Relaxed surfaces of Au10Cu2Pd3 (Cm)

Miller indices refer to the conventional cell with roughly a = 4.9 Å, b = 8.5 Å, c = 11.7 Å, beta = 98.0°. A slab's termination, or an adsorbate's site, needn't be the most stable one. Unless it was free, the lattice is the bulk crystal's, which may come from another functional.

A (001) slab (Au10Cu2Pd3), relaxed in r2SCAN with the first 3 atoms held:
15
Lattice="4.9251 0 0 2.4626 4.2735 0 0 0 23.519" pbc="T T F"
Au 0.002 0 11.768
Pd 2.441 1.406 11.769
Pd 4.903 2.867 11.769
Au 4.082 1.407 7.091
Au 6.544 2.867 7.091
Cu 1.663 0 7.299
Pd 3.282 0 9.437
Au 0.847 1.423 9.449
Au 3.31 2.85 9.449
Cu 1.63 0 14
Au 4.057 1.438 14.022
Au 6.519 2.835 14.022
Au 3.218 0 16.38
Au 5.713 1.402 16.38
Au 3.25 2.871 16.38

A (001) slab with H added as an adsorbate (Au30Cu6HPd9), relaxed in r2SCAN with the first 27 atoms held:
46
Lattice="7.3877 4.2735 0 -7.3877 4.2735 0 0 0 23.519" pbc="T T F"
Au 0.788 1.402 5.889
Au -1.675 2.871 5.889
Au 3.25 2.871 5.889
Au -4.17 4.274 5.889
Au 0.755 4.274 5.889
Au 5.681 4.274 5.889
Au -1.675 5.676 5.889
Au 3.25 5.676 5.889
Au 0.788 7.145 5.889
Au -0.868 1.438 8.247
Au -3.331 2.835 8.247
Au 1.594 2.835 8.247
Au -3.331 5.712 8.247
Au 1.594 5.712 8.247
Au -0.868 7.109 8.247
Cu -5.758 4.274 8.269
Cu -0.833 4.274 8.269
Cu 4.093 4.274 8.269
Pd -4.947 2.867 10.5
Pd -0.022 2.867 10.5
Pd 4.903 2.867 10.5
Au -7.386 4.274 10.501
Au -2.461 4.274 10.501
Au 2.464 4.274 10.501
Pd -4.947 5.68 10.5
Pd -0.022 5.68 10.5
Pd 4.903 5.68 10.5
Au 0.847 1.419 12.806
Au -1.611 2.848 12.816
Au 3.306 2.841 12.817
Pd -4.101 4.268 12.812
Pd 0.826 4.26 12.83
Pd 5.746 4.263 12.814
Au -1.622 5.694 12.82
Au 3.304 5.689 12.803
Au 0.85 7.126 12.824
Cu 4.135 4.287 14.932
Cu -5.73 4.265 14.992
Cu -0.798 4.29 14.95
Au -0.86 1.385 15.147
Au -3.311 2.833 15.14
Au 1.622 5.669 15.148
Au 1.568 2.893 15.207
Au -3.233 5.65 15.204
Au -0.838 7.134 15.156
H 2.408 1.404 15.863

A (001) slab with H added as an adsorbate (Au30Cu6HPd9), relaxed in r2SCAN with the first 27 atoms held:
46
Lattice="7.3877 4.2735 0 -7.3877 4.2735 0 0 0 23.519" pbc="T T F"
Au 0.788 1.402 5.889
Au -1.675 2.871 5.889
Au 3.25 2.871 5.889
Au -4.17 4.274 5.889
Au 0.755 4.274 5.889
Au 5.681 4.274 5.889
Au -1.675 5.676 5.889
Au 3.25 5.676 5.889
Au 0.788 7.145 5.889
Au -0.868 1.438 8.247
Au -3.331 2.835 8.247
Au 1.594 2.835 8.247
Au -3.331 5.712 8.247
Au 1.594 5.712 8.247
Au -0.868 7.109 8.247
Cu -5.758 4.274 8.269
Cu -0.833 4.274 8.269
Cu 4.093 4.274 8.269
Pd -4.947 2.867 10.5
Pd -0.022 2.867 10.5
Pd 4.903 2.867 10.5
Au -7.386 4.274 10.501
Au -2.461 4.274 10.501
Au 2.464 4.274 10.501
Pd -4.947 5.68 10.5
Pd -0.022 5.68 10.5
Pd 4.903 5.68 10.5
Au 0.84 1.437 12.785
Au -1.606 2.848 12.828
Au 3.298 2.851 12.829
Pd -4.111 4.279 12.826
Pd 0.825 4.277 12.826
Pd 5.739 4.279 12.826
Au -1.62 5.702 12.802
Au 3.306 5.704 12.806
Au 0.846 7.141 12.827
Cu -0.811 4.312 14.943
Cu 4.112 4.289 14.947
Cu -5.718 4.312 14.997
Au -3.293 2.853 15.141
Au 1.633 5.667 15.141
Au -0.874 1.36 15.219
Au 1.629 2.884 15.224
Au -3.279 5.658 15.162
Au -0.845 7.102 15.159
H 0.864 1.369 15.923

A (001) slab with H added as an adsorbate (Au30Cu6HPd9), relaxed in r2SCAN with the first 27 atoms held:
46
Lattice="7.3877 4.2735 0 -7.3877 4.2735 0 0 0 23.519" pbc="T T F"
Au 0.788 1.402 5.889
Au -1.675 2.871 5.889
Au 3.25 2.871 5.889
Au -4.17 4.274 5.889
Au 0.755 4.274 5.889
Au 5.681 4.274 5.889
Au -1.675 5.676 5.889
Au 3.25 5.676 5.889
Au 0.788 7.145 5.889
Au -0.868 1.438 8.247
Au -3.331 2.835 8.247
Au 1.594 2.835 8.247
Au -3.331 5.712 8.247
Au 1.594 5.712 8.247
Au -0.868 7.109 8.247
Cu -5.758 4.274 8.269
Cu -0.833 4.274 8.269
Cu 4.093 4.274 8.269
Pd -4.947 2.867 10.5
Pd -0.022 2.867 10.5
Pd 4.903 2.867 10.5
Au -7.386 4.274 10.501
Au -2.461 4.274 10.501
Au 2.464 4.274 10.501
Pd -4.947 5.68 10.5
Pd -0.022 5.68 10.5
Pd 4.903 5.68 10.5
Au 0.849 1.42 12.818
Au 3.307 2.849 12.819
Au -1.622 2.851 12.818
Pd -4.101 4.274 12.796
Pd 0.82 4.274 12.813
Pd 5.744 4.274 12.821
Au -1.622 5.696 12.818
Au 3.307 5.698 12.819
Au 0.849 7.127 12.818
Cu -0.776 4.274 14.943
Cu -5.749 4.274 14.98
Cu 4.129 4.274 14.95
Au -0.856 1.408 15.15
Au -0.856 7.139 15.15
Au -3.301 2.806 15.2
Au 1.589 2.877 15.163
Au -3.301 5.741 15.2
Au 1.589 5.67 15.163
H -4.193 4.274 15.863

A (001) slab with H added as an adsorbate (Au30Cu6HPd9), relaxed in r2SCAN with the first 27 atoms held:
46
Lattice="7.3877 4.2735 0 -7.3877 4.2735 0 0 0 23.519" pbc="T T F"
Au 0.788 1.402 5.889
Au -1.675 2.871 5.889
Au 3.25 2.871 5.889
Au -4.17 4.274 5.889
Au 0.755 4.274 5.889
Au 5.681 4.274 5.889
Au -1.675 5.676 5.889
Au 3.25 5.676 5.889
Au 0.788 7.145 5.889
Au -0.868 1.438 8.247
Au -3.331 2.835 8.247
Au 1.594 2.835 8.247
Au -3.331 5.712 8.247
Au 1.594 5.712 8.247
Au -0.868 7.109 8.247
Cu -5.758 4.274 8.269
Cu -0.833 4.274 8.269
Cu 4.093 4.274 8.269
Pd -4.947 2.867 10.5
Pd -0.022 2.867 10.5
Pd 4.903 2.867 10.5
Au -7.386 4.274 10.501
Au -2.461 4.274 10.501
Au 2.464 4.274 10.501
Pd -4.947 5.68 10.5
Pd -0.022 5.68 10.5
Pd 4.903 5.68 10.5
Au 0.846 1.427 12.818
Au 3.304 2.85 12.816
Au -1.625 2.855 12.811
Pd -4.096 4.306 12.844
Pd 0.816 4.279 12.815
Pd 5.742 4.271 12.818
Au -1.634 5.701 12.825
Au 3.306 5.702 12.811
Au 0.842 7.124 12.807
Cu -5.751 4.251 14.943
Cu -0.79 4.269 14.94
Cu 4.125 4.295 14.954
Au -3.31 2.867 15.147
Au -0.857 1.414 15.156
Au 1.577 2.895 15.16
Au -3.329 5.722 15.218
Au 1.623 5.691 15.159
Au -0.817 7.163 15.162
H -3.232 6.058 16.767

A (001) slab with O added as an adsorbate (Au30Cu6OPd9), relaxed in r2SCAN with the first 27 atoms held:
46
Lattice="7.3877 4.2735 0 -7.3877 4.2735 0 0 0 23.519" pbc="T T F"
Au 0.788 1.402 5.889
Au -1.675 2.871 5.889
Au 3.25 2.871 5.889
Au -4.17 4.274 5.889
Au 0.755 4.274 5.889
Au 5.681 4.274 5.889
Au -1.675 5.676 5.889
Au 3.25 5.676 5.889
Au 0.788 7.145 5.889
Au -0.868 1.438 8.247
Au -3.331 2.835 8.247
Au 1.594 2.835 8.247
Au -3.331 5.712 8.247
Au 1.594 5.712 8.247
Au -0.868 7.109 8.247
Cu -5.758 4.274 8.269
Cu -0.833 4.274 8.269
Cu 4.093 4.274 8.269
Pd -4.947 2.867 10.5
Pd -0.022 2.867 10.5
Pd 4.903 2.867 10.5
Au -7.386 4.274 10.501
Au -2.461 4.274 10.501
Au 2.464 4.274 10.501
Pd -4.947 5.68 10.5
Pd -0.022 5.68 10.5
Pd 4.903 5.68 10.5
Au 0.853 1.42 12.836
Au -1.601 2.858 12.814
Pd -4.104 4.27 12.842
Pd 0.832 4.262 12.832
Pd 5.747 4.261 12.81
Au -1.625 5.698 12.814
Au 3.304 5.687 12.793
Au 0.854 7.133 12.819
Au 3.301 2.837 12.851
Cu 4.141 4.3 14.932
Cu -0.766 4.332 14.959
Au -0.887 1.38 15.147
Au -3.285 2.791 15.137
Cu -5.796 4.134 15.057
Au -3.113 5.63 15.23
Au 1.628 5.683 15.159
Au -0.824 7.138 15.163
Au 1.517 2.967 15.254
O -5.038 5.471 16.109

A (001) slab with O added as an adsorbate (Au30Cu6OPd9), relaxed in r2SCAN with the first 27 atoms held:
46
Lattice="7.3877 4.2735 0 -7.3877 4.2735 0 0 0 23.519" pbc="T T F"
Au 0.788 1.402 5.889
Au -1.675 2.871 5.889
Au 3.25 2.871 5.889
Au -4.17 4.274 5.889
Au 0.755 4.274 5.889
Au 5.681 4.274 5.889
Au -1.675 5.676 5.889
Au 3.25 5.676 5.889
Au 0.788 7.145 5.889
Au -0.868 1.438 8.247
Au -3.331 2.835 8.247
Au 1.594 2.835 8.247
Au -3.331 5.712 8.247
Au 1.594 5.712 8.247
Au -0.868 7.109 8.247
Cu -5.758 4.274 8.269
Cu -0.833 4.274 8.269
Cu 4.093 4.274 8.269
Pd -4.947 2.867 10.5
Pd -0.022 2.867 10.5
Pd 4.903 2.867 10.5
Au -7.386 4.274 10.501
Au -2.461 4.274 10.501
Au 2.464 4.274 10.501
Pd -4.947 5.68 10.5
Pd -0.022 5.68 10.5
Pd 4.903 5.68 10.5
Au 0.862 1.413 12.823
Au 3.311 2.839 12.826
Au -1.628 2.855 12.826
Pd -4.091 4.274 12.846
Pd 0.821 4.274 12.795
Pd 5.747 4.274 12.813
Au -1.628 5.693 12.826
Au 3.311 5.708 12.826
Au 0.862 7.134 12.823
Cu -0.768 4.274 14.946
Cu 4.162 4.274 14.953
Au -0.834 1.396 15.146
Cu -5.893 4.274 15.094
Au -0.834 7.151 15.146
Au 1.585 2.901 15.154
Au 1.585 5.646 15.154
Au -3.216 2.707 15.289
Au -3.216 5.84 15.289
O -4.37 4.274 16.156
